Relaxed surfaces of KMg4P3O12 (P-1)

Miller indices refer to the conventional cell with roughly a = 7.5 Å, b = 7.9 Å, c = 9.5 Å, alpha = 108.2°, beta = 113.2°, gamma = 92.3°. A slab's termination, or an adsorbate's site, needn't be the most stable one. Unless it was free, the lattice is the bulk crystal's, which may come from another functional.

A (1-10) slab (4 K, 16 Mg, 48 O and 12 P atoms), relaxed in r2SCAN with the first 34 atoms held:
80
Lattice="9.4573 0 0 -4.0388 8.9655 0 0 0 26.2011" pbc="T T F"
O 3.233 3.486 11.018
K -0.136 2.52 11.23
O 3.916 6.861 11.446
Mg 2.681 5.354 11.576
P -0.7 5.811 11.562
O -0.998 7.315 11.62
P 3.58 2.165 11.749
Mg 0.759 8.292 11.688
P 3.905 8.364 11.726
O 0.757 5.677 12.121
Mg -2.392 8.699 12.058
O 2.332 1.584 12.396
Mg 6.184 3.796 12.378
O -1.676 5.072 12.501
O 2.572 8.723 12.46
O 5.111 8.748 12.637
O 4.691 2.459 12.8
O 7.376 2.415 13.402
O 2.917 5.091 13.564
O 5.456 5.117 13.741
O 0.247 8.768 13.7
Mg 5.883 1.078 13.823
O 0.278 3.291 13.805
Mg 0.963 5.14 14.144
O -2.186 8.163 14.081
P -0.97 2.709 14.452
Mg -2.188 5.548 14.513
P 4.124 5.476 14.476
O -0.431 6.525 14.581
P -0.729 8.029 14.64
Mg 5.347 8.486 14.625
O 4.112 6.979 14.755
K 2.746 2.355 14.971
O -0.623 1.388 15.183
O 0.795 6.001 7.796
O 0.161 0.678 7.934
O 2.921 7.494 8.012
O 2.747 1.256 8.186
O 7.389 3.707 8.187
Mg 7.725 0.317 8.529
O 4.856 3.715 8.509
Mg -0.27 4.434 8.491
O 6.145 1.563 8.587
P 1.807 6.691 8.709
P 1.303 1.254 8.776
Mg 4.439 0.569 8.948
O 1.054 2.846 8.902
P 6.206 3.107 8.954
Mg 2.968 3.604 9.018
K 5.366 6.406 8.988
O 2.455 5.523 9.535
O 1.09 7.733 9.654
O 1.342 0.542 10.125
O -0.763 5.231 10.181
O 8.027 0.19 10.436
O 6.376 3.304 10.464
O 4.18 1.085 10.814
O -1.571 3.79 15.387
O 5.691 1.57 15.737
O 4.04 4.684 15.765
O -0.666 8.609 16.02
O 1.268 4.333 16.076
O -2.519 6.107 16.548
O 5.573 8.317 16.667
Mg -0.358 1.271 17.184
P 5.861 1.768 17.247
K 2.662 7.434 17.214
O 1.556 2.028 17.299
Mg -1.829 4.305 17.253
P 1.307 3.62 17.426
P 6.221 7.148 17.492
O 5.922 3.312 17.614
Mg 2.88 0.44 17.71
O 7.211 1.16 17.692
Mg 4.342 4.557 17.672
O 4.678 1.167 18.014
O -0.137 3.618 18.015
O 5.107 6.346 18.189
O 2.449 4.197 18.267
O -2.224 7.839 18.405

A (01-2) slab (6 K, 24 Mg, 72 O and 18 P atoms), relaxed in r2SCAN:
120
Lattice="7.4986 0 0 -2.8014 14.7424 0 0 0 28.336" pbc="T T F"
K 0.642 8.093 8.047
O -0.174 5.584 8.249
O 4.831 5.079 8.381
O 1.296 10.836 8.42
Mg 0.29 12.462 8.5
O 3.754 10.379 8.56
O 2.993 2.12 8.743
Mg 4.575 3.239 8.67
O 0.595 14.357 8.757
O 1.035 0.51 8.936
P 6.026 5.875 8.945
O 5.768 7.409 8.857
O -1.611 12.28 8.901
Mg 4.377 8.628 8.971
O 6.31 2.491 9.063
O 2.821 7.607 9.189
P 2.589 11.08 9.227
P 2.487 0.776 9.26
O 2.75 12.646 9.274
Mg 4.371 13.866 9.35
K 1.108 4.005 9.777
O 5.807 0.383 10.299
P -1.445 12.061 10.439
P 6.158 1.891 10.454
O 6.107 5.5 10.489
P 2.574 7.058 10.599
Mg 1.494 13.9 10.616
O 2.458 10.636 10.712
O 0.098 12.203 10.692
O 2.708 0.707 10.84
O 3.122 5.643 10.76
O 1.086 7.089 10.864
O -2.022 10.751 10.911
O 4.939 2.686 11.091
O -2.157 13.274 11.054
O -0.099 1.983 11.327
Mg 4.591 4.715 11.592
O 3.402 7.999 11.578
Mg 3.963 9.934 11.897
Mg 0.861 0.331 11.956
Mg -0.258 6.235 11.984
Mg 1.28 11.337 12.252
Mg 3.524 1.878 12.394
O 1.842 13.304 12.497
O 0.725 4.575 12.669
O 3.14 3.811 12.809
O 4.121 14.3 13.015
O 5.47 5.67 13.109
O -0.132 7.839 13.213
O 5.169 9.051 13.243
O -0.194 10.396 13.155
O 4.859 0.894 13.407
O 2.021 1.069 13.443
O 2.898 10.765 13.42
P 2.678 14.242 13.438
P 2 4.61 13.497
Mg 3.763 7.49 13.51
P -0.848 9.121 13.659
O 2.361 6.091 13.756
K 6.91 2.577 14.016
K -2.213 12.166 14.32
O 2.336 8.651 14.58
P 5.545 5.622 14.677
Mg 0.934 7.253 14.826
P 2.698 10.132 14.839
P 2.019 0.501 14.898
O 1.799 3.977 14.916
O 2.676 13.674 14.893
O -0.162 13.848 14.929
O -0.471 5.692 15.093
O 4.83 6.904 15.123
O 4.891 4.346 15.181
O -0.773 9.072 15.228
O 0.576 0.443 15.321
O 1.557 10.932 15.527
O 3.972 10.167 15.667
O 2.855 1.438 15.839
Mg 1.173 12.864 15.942
Mg 3.418 3.406 16.084
Mg 0.735 4.809 16.439
Mg 4.955 8.507 16.352
Mg 3.836 14.412 16.38
Mg 0.107 10.027 16.744
O 1.295 6.744 16.758
O 4.796 12.76 17.009
O -0.242 12.056 17.245
O 6.854 1.469 17.282
O 6.719 3.991 17.425
O 3.611 7.654 17.472
O 1.989 14.036 17.496
O 4.599 2.539 17.644
O 2.239 4.106 17.624
O 1.575 9.099 17.576
Mg 3.204 0.843 17.72
P 2.124 7.685 17.737
O -1.409 9.243 17.847
P 6.142 2.681 17.897
P -1.46 12.851 17.882
O -1.11 14.359 18.037
K 3.589 10.737 18.559
Mg 0.326 0.877 18.986
O 1.947 2.096 19.062
P 2.108 3.663 19.109
O 1.877 7.135 19.147
P 2.21 13.966 19.076
O -1.612 12.252 19.273
O 6.308 2.462 19.435
Mg 0.32 6.115 19.365
P -1.329 8.867 19.392
O 3.662 14.232 19.4
O -1.07 7.333 19.479
O 4.103 0.385 19.579
O 1.704 12.622 19.593
Mg 0.122 11.504 19.666
Mg 4.407 2.28 19.836
O 0.943 4.364 19.776
O 3.401 3.906 19.916
O -0.133 9.663 19.955
O 4.871 9.159 20.087
K 4.055 6.65 20.289

A (101) slab (6 K, 24 Mg, 72 O and 18 P atoms), relaxed in r2SCAN with the first 42 atoms held:
120
Lattice="7.8849 0 0 -2.5812 13.8612 0 0 0 28.4396" pbc="T T F"
Mg 6.976 4.19 11.937
Mg 1.984 5.307 12.141
Mg 5.847 1.355 12.462
K 2.023 1.546 12.652
O 3.232 3.949 12.782
O -1.398 12.619 12.81
O 4.041 12.211 12.923
O 1.935 7.126 13.031
O 5.643 3.267 13.141
O 3.82 9.277 13.122
Mg 2.587 10.862 13.215
Mg -0.378 10.921 13.334
O 7.458 0.64 13.41
O 0.461 4.608 13.371
O 4.421 0.526 13.503
O 1.027 9.443 13.519
P 5.188 13.021 13.57
P 4.356 3.839 13.813
P 1.137 8.001 14.056
O -1.819 9.878 14.15
O 1.169 12.017 14.069
O -0.236 7.405 14.29
O 4.661 5.266 14.371
P 4.693 9.282 14.383
P 1.474 13.444 14.627
O 3.99 2.896 14.936
P 0.642 4.262 14.87
O 4.803 7.84 14.921
O 0.953 2.782 15.03
Mg 6.208 6.362 15.106
O 5.369 12.675 15.069
Mg 3.243 6.421 15.225
O 2.768 0.155 15.299
O 2.01 8.007 15.318
O 3.895 10.157 15.409
O 1.79 5.072 15.517
O -0.657 4.665 15.629
O 2.598 13.334 15.657
K 6.389 1.876 15.788
Mg 2.565 2.067 15.977
Mg 3.846 11.976 16.299
Mg -1.146 13.093 16.502
O 3.861 10.057 8.2
Mg 2.475 11.337 8.233
K 2.526 7.579 8.433
O 1.686 4.551 8.528
Mg 6.408 7.363 8.606
O 7.212 1.508 8.699
O -1.704 9.25 8.734
O 7.026 4.32 8.793
O 0.208 6.556 8.811
O 2.549 13.118 8.758
O 4.845 6.355 8.944
O 4.146 1.605 8.994
O 0.99 10.536 9.052
Mg 5.819 2.843 9.176
Mg 2.717 3.052 9.245
P 0.403 5.057 9.194
P 4.91 9.871 9.33
P 4.245 0.183 9.634
O 4.306 4.085 9.866
O 0.299 13.447 9.884
O 5.158 11.272 9.967
P -0.014 1.446 10.052
O 1.384 2.036 10.153
P 4.577 5.57 10.24
O 4.389 8.891 10.383
P 1.13 10.26 10.543
O 0 0.003 10.614
Mg -1.152 12.414 10.682
O 0.591 4.968 10.752
O 1.393 8.773 10.774
Mg 3.741 12.535 10.835
O 5.066 0.294 10.937
O 3.322 6.212 10.903
O 6.931 2.342 11.001
O 5.754 5.641 11.215
O 2.315 11.071 11.165
O -0.156 10.713 11.297
Mg 3.075 8.131 11.611
K -1.103 8.087 11.727
K -0.951 9.196 16.713
Mg 2.755 9.152 16.829
O 5.987 6.57 17.142
O 0.076 11.642 17.224
O 3.515 6.212 17.274
O 1.48 1.08 17.438
O 3.345 3.127 17.503
O 2.508 11.072 17.537
Mg 2.09 4.748 17.604
O 4.438 8.51 17.666
O 5.24 12.315 17.688
O 0.526 3.419 17.825
Mg -0.902 4.87 17.758
P 4.7 7.023 17.896
O 1.441 8.392 18.057
P 1.253 11.713 18.2
O 7.027 1.386 18.287
P 0.54 1.976 18.388
O 0.672 6.011 18.473
O 5.531 3.836 18.556
O 1.524 13.198 18.574
P 4.167 3.239 18.806
P 0.921 7.412 19.11
Mg 5.694 0.37 19.194
P 5.427 12.226 19.246
Mg 2.592 0.579 19.264
O 4.266 1.817 19.446
O 4.84 6.747 19.388
O 0.985 10.928 19.495
O 5.622 10.728 19.628
O -1.196 12.963 19.647
O 1.2 1.914 19.74
O 3.281 4.166 19.681
O -0.351 8.033 19.706
Mg -0.577 9.92 19.834
O 4.144 12.732 19.911
K 3.304 9.704 20.006
Mg 3.355 5.946 20.207
O 1.969 7.226 20.239

A (11-1) slab (4 K, 16 Mg, 48 O and 12 P atoms), relaxed in r2SCAN with the first 32 atoms held:
80
Lattice="9.6199 0 0 -3.5205 9.4792 0 0 0 26.2312" pbc="T T F"
Mg 0.799 3.834 11.106
O 2.141 5.249 11.103
Mg 5.772 7.778 11.15
O 3.731 0.054 11.211
P 7.476 2.756 11.343
O 6.845 1.451 11.783
Mg 2.219 9.315 11.751
P 3.132 6.058 11.909
P -1.047 9.095 12.02
O 2.488 7.401 12.382
K 3.7 2.681 12.478
O 7.664 3.708 12.542
Mg -1.335 5.746 12.526
O -0.754 7.665 12.531
O 0.915 3.22 13.007
O 3.616 5.291 13.139
O 5.635 7.922 13.092
O 2.237 0.514 13.224
O 5.107 0.025 13.689
O 0.386 5.548 13.701
Mg 0.967 7.467 13.706
K 9.072 1.052 13.753
O 6.763 5.812 13.849
P 0.678 4.118 14.212
P 6.119 7.155 14.323
O 5.927 2.283 14.448
Mg 7.032 3.898 14.48
P 5.296 0.978 14.888
O -0.579 3.68 15.02
Mg 3.479 5.434 15.082
O -2.51 7.963 15.128
Mg -1.168 9.379 15.125
O 3.809 8.165 7.918
O 1.782 3.375 8.074
O 7.518 1.231 8.345
K 2.17 5.992 8.251
O -1.45 4.991 8.421
O 3.227 1.294 8.542
Mg 7.832 3.087 8.688
P 3.782 9.278 8.906
P 2.742 2.68 9.007
O -0.541 7.291 9.121
Mg 0.402 9.128 9.273
O 3.924 3.606 9.416
P -1.301 6.03 9.546
O 2.411 9.191 9.709
Mg 0.389 1.005 10.039
Mg 5.297 4.889 9.982
O 4.964 9.156 9.974
O 6.873 6.336 10.119
O 1.876 2.355 10.323
O 6.608 3.446 10.269
O -0.775 2.538 10.608
O -0.565 5.337 10.734
O 4.357 6.336 10.985
O -2.272 9.086 11.091
O 1.904 4.127 15.14
O 4.894 6.877 15.247
O 0.196 7.876 15.497
O 3.927 1.195 15.623
O 1.275 1.379 15.908
O 6.163 0.287 15.962
O 2.379 6.877 16.113
Mg 2.762 2.729 16.192
Mg 3.954 8.324 16.249
O 4.288 4.057 16.257
O 6.84 4.022 16.522
P 0.932 7.183 16.685
O 8.847 0.127 16.815
Mg -0.77 4.085 16.958
O 0.173 5.922 17.111
P 0.409 1.054 17.224
P 5.469 3.935 17.325
Mg 4.939 0.647 17.543
O -0.076 2.439 17.69
O 1.081 8.222 17.81
O 5.254 2.503 17.886
K -2.539 7.221 17.98
O 1.37 0.358 18.157
O 5.442 5.048 18.314

A (110) slab (6 K, 24 Mg, 72 O and 18 P atoms), relaxed in r2SCAN:
120
Lattice="9.4573 0 0 -0.199 11.2703 0 0 0 29.356" pbc="T T F"
O 1.608 0.796 7.447
O 3.613 2.132 8.283
O 3.711 11.068 8.327
P 2.757 0.823 8.424
O 8.482 2.494 8.543
Mg 5.385 1.131 8.645
O 7.774 4.925 8.718
Mg 0.085 0.832 8.76
O 6.021 3.059 8.809
Mg 4.127 3.807 8.99
O 4.547 5.673 9.093
O 9.017 10.232 9.139
P 7.503 3.473 9.16
O 1.322 8.373 9.232
Mg 7.412 6.681 9.313
O 6.698 0.341 9.795
O 2.07 0.723 9.826
K 1.216 5.887 9.912
P 0.192 9.088 9.906
O 5.861 7.42 10.228
O 8.494 8.022 10.198
K 3.551 9.364 10.222
O 2.752 3.806 10.373
P 4.78 6.3 10.462
O 7.556 3.433 10.702
O 3.514 6.858 11.085
P 7.306 0.399 11.195
O 8.759 1.015 11.174
O 0.672 9.639 11.321
O 5.435 5.304 11.458
Mg 1.21 0.393 11.574
Mg 7.072 8.395 11.652
P 2.724 3.31 11.817
Mg 5.921 3.379 11.825
O 7.198 10.301 11.85
Mg 9.013 2.953 12.011
O 6.425 1.333 12.075
O 1.515 2.355 12.057
O 4.075 2.542 12.056
O 9.267 4.902 12.167
O 2.579 4.46 12.788
O 7.834 6.885 12.795
O 0.911 7.014 12.826
Mg 2.841 6.399 12.91
O 5.481 8.085 12.879
P 9.147 6.09 13.102
O 4.525 10.401 13.145
Mg 1.125 8.992 13.177
Mg 4.82 1.078 13.284
Mg 6.051 6.1 13.303
O 1.58 11.019 13.434
O 6.552 4.172 13.596
O 3.043 8.4 13.561
P 4.5 8.979 13.659
O 8.368 2.509 13.866
O 4.275 5.876 14.205
K 7.824 11.176 14.423
P 7.143 3.104 14.548
O 3.295 1.406 14.609
O 9.127 5.68 14.574
O 6.012 2.048 14.747
P 2.165 0.351 14.808
O -0.018 9.045 14.782
K 1.284 3.549 14.933
O 4.833 8.849 15.151
O 0.939 0.946 15.49
P 4.609 5.746 15.697
O 6.066 6.325 15.795
O 2.557 10.553 15.76
O 7.528 3.705 15.922
Mg 4.488 2.376 16.072
Mg 3.057 8.625 16.053
O 4.583 4.323 16.211
Mg 7.984 5.733 16.179
P -0.038 8.635 16.254
Mg 6.267 8.326 16.446
O 3.627 6.639 16.477
O 8.198 7.711 16.53
O 1.275 7.84 16.561
O 6.529 10.265 16.568
O -0.158 9.823 17.189
Mg 0.294 0.501 17.345
O 5.232 0.913 17.3
O 7.792 1.099 17.299
O 2.883 2.121 17.281
Mg 3.386 0.075 17.531
P 6.583 0.145 17.539
O 1.91 4.424 17.506
Mg 2.036 6.33 17.704
Mg 8.098 3.062 17.782
O 3.673 9.421 17.898
O 8.437 5.085 18.035
O 0.549 2.44 18.182
P 2.001 3.055 18.161
O 5.594 7.867 18.271
O 1.752 0.021 18.654
P 4.328 8.425 18.894
O 6.356 10.919 18.983
K 5.558 5.361 19.134
O 3.248 7.305 19.128
O 0.615 6.703 19.158
P 8.917 5.637 19.45
K 7.892 8.838 19.444
O 7.237 2.732 19.53
O 2.609 3.114 19.561
Mg 1.696 8.044 20.043
O 7.787 6.352 20.124
O 0.091 4.493 20.217
P 1.606 11.252 20.196
O 4.562 9.052 20.263
Mg 4.982 10.918 20.366
O 3.286 0.396 20.547
Mg 9.222 2.622 20.596
O 1.334 9.8 20.638
Mg 3.923 2.324 20.711
O 0.825 0.96 20.813
P 6.55 2.631 20.932
O 5.398 3.657 21.029
O 5.695 1.322 21.073
O 7.7 2.659 21.909

A (11-3) slab (8 K, 32 Mg, 96 O and 24 P atoms), relaxed in r2SCAN with the first 88 atoms held:
160
Lattice="11.272 0 0 -4.6781 13.4799 0 0 0 30.6408" pbc="T T F"
Mg 9.556 0.55 12.12
O -3.644 11.455 12.063
Mg 7.33 3.872 12.201
Mg 4.637 5.421 12.166
Mg 2.41 8.744 12.247
P -0.723 9.845 12.165
P -3.261 12.928 12.202
O -0.34 11.319 12.304
O 0.2 0.323 12.403
O 8.658 6.914 12.415
O 4.387 8.048 12.42
O 5.402 3.529 12.63
O 2.587 5.042 12.607
P 4.357 2.489 13.098
O 2.864 10.489 13.114
O 4.988 1.092 13.321
O -1.504 9.411 13.448
O -2.347 13.128 13.45
O 0.246 5.294 13.499
Mg -1.71 5.354 13.476
O 1.853 7.265 13.493
P 1.685 5.746 13.64
K 5.479 11.032 13.629
Mg -0.386 12.703 13.68
Mg 6.98 0.777 13.823
K 1.115 2.448 13.874
P 4.909 7.733 13.864
O 4.741 6.215 14.011
Mg 8.304 8.126 14.028
O 6.348 8.185 14.005
O 8.941 0.352 14.054
O 8.098 4.068 14.056
O 1.606 12.388 14.183
O 3.73 2.991 14.39
P 2.237 10.991 14.406
O 4.006 8.438 14.897
O 1.192 9.951 14.874
O 2.207 5.432 15.084
O -2.064 6.566 15.089
O 6.393 13.157 15.101
O 6.933 2.161 15.199
P 9.855 0.551 15.302
P 7.317 3.635 15.339
Mg 4.184 4.736 15.257
Mg 1.957 8.058 15.337
Mg -0.736 9.608 15.303
O 10.238 2.025 15.441
Mg -2.962 12.93 15.384
O 6.1 4.509 15.54
O 3.286 11.1 15.552
O -0.986 12.234 15.557
O -2.785 9.228 15.743
O 0.029 7.715 15.767
P -1.016 6.675 16.235
O 2.17 1.196 16.251
O -0.384 5.278 16.458
O 9.074 0.118 16.585
O 8.231 3.834 16.587
Mg 4.189 9.541 16.613
O 6.145 9.481 16.636
O -3.52 11.451 16.63
K 4.784 1.738 16.766
Mg -1.08 3.41 16.817
P 7.584 9.933 16.777
Mg 1.608 4.963 16.96
K 7.015 6.634 17.011
P -0.463 11.92 17.001
O -0.631 10.401 17.148
O 0.976 12.372 17.142
O 3.568 4.538 17.191
O 2.725 8.255 17.193
Mg 2.932 12.312 17.165
O 0.912 3.094 17.32
P 1.543 1.697 17.543
O -1.642 7.177 17.527
O 0.498 0.657 18.011
O -1.366 12.624 18.034
O 5.699 3.863 18.238
O -3.165 9.619 18.221
O 3.836 10.752 18.226
O 1.561 6.348 18.336
Mg 9.842 0.314 18.44
P 4.483 4.738 18.439
Mg -1.188 8.922 18.394
Mg 7.615 3.637 18.521
P 1.944 7.821 18.476
Mg -3.415 12.245 18.474
O 4.866 6.211 18.578
O 3.177 5.371 8.262
O 4.648 11.915 8.62
O 5.735 5.122 8.662
Mg 7.506 4.603 9.235
P 4.334 5.478 9.194
Mg 9.414 0.278 9.331
O 7.608 0.797 9.34
O 9.466 3.93 9.27
O 4.415 6.866 9.924
P 4.774 11.174 9.947
O 8.259 6.324 9.976
O 6.065 10.324 9.996
K -0.466 6.869 10.094
O 3.702 10.103 10.288
O 5.461 0.955 10.446
O 6.983 3.024 10.386
O 4.034 4.517 10.439
P 6.892 1.498 10.475
O 10.01 1.799 10.522
P -1.14 3.372 10.519
Mg 5.084 8.513 10.516
O 0.358 3.748 10.627
K 1.674 11.765 10.579
Mg 3.654 0.959 10.783
Mg 7.778 10.004 10.844
O -1.633 9.604 10.949
O -2.485 13.318 10.926
Mg 2.261 3.977 10.956
O 4.739 12.355 10.985
O 6.976 8.173 11.105
P 7.621 6.786 11.27
O 6.61 5.708 11.726
O 9.396 3.925 11.795
O 7.531 1.123 11.877
O 0.544 9.022 11.864
O 3.229 2.367 12.015
O 2.67 1.819 18.626
O 7.775 0.261 18.845
O 9.641 3.063 18.764
O 0.677 8.644 18.776
O 5.884 11.958 18.915
P 4.873 10.881 19.371
O 5.517 9.493 19.536
Mg 3.639 0.21 19.684
O 3.707 4.348 19.715
O 7.755 5.312 19.656
O 2.855 8.062 19.692
Mg 4.716 7.662 19.797
Mg 2.246 3.227 19.857
O 5.542 0.438 20.013
P 7.039 0.815 20.121
O 7.162 2.388 20.118
K -0.452 5.901 20.062
Mg 7.41 9.154 20.125
P 10.28 2.689 20.166
O 0.439 3.231 20.195
O -2.812 13.15 20.202
O 10.188 1.162 20.255
O -2.481 7.564 20.353
K 1.688 10.797 20.546
O 6.429 7.342 20.645
P 7.719 6.493 20.694
O -3.194 10.8 20.717
O 4.235 11.343 20.664
O 9.563 3.389 21.301
Mg 7.758 3.909 21.31
O 7.706 0.256 21.371
P -3.112 12.188 21.447
Mg 4.988 13.063 21.406
O 7.846 5.751 22.021
O 6.758 12.544 21.979
O -1.956 12.296 22.379
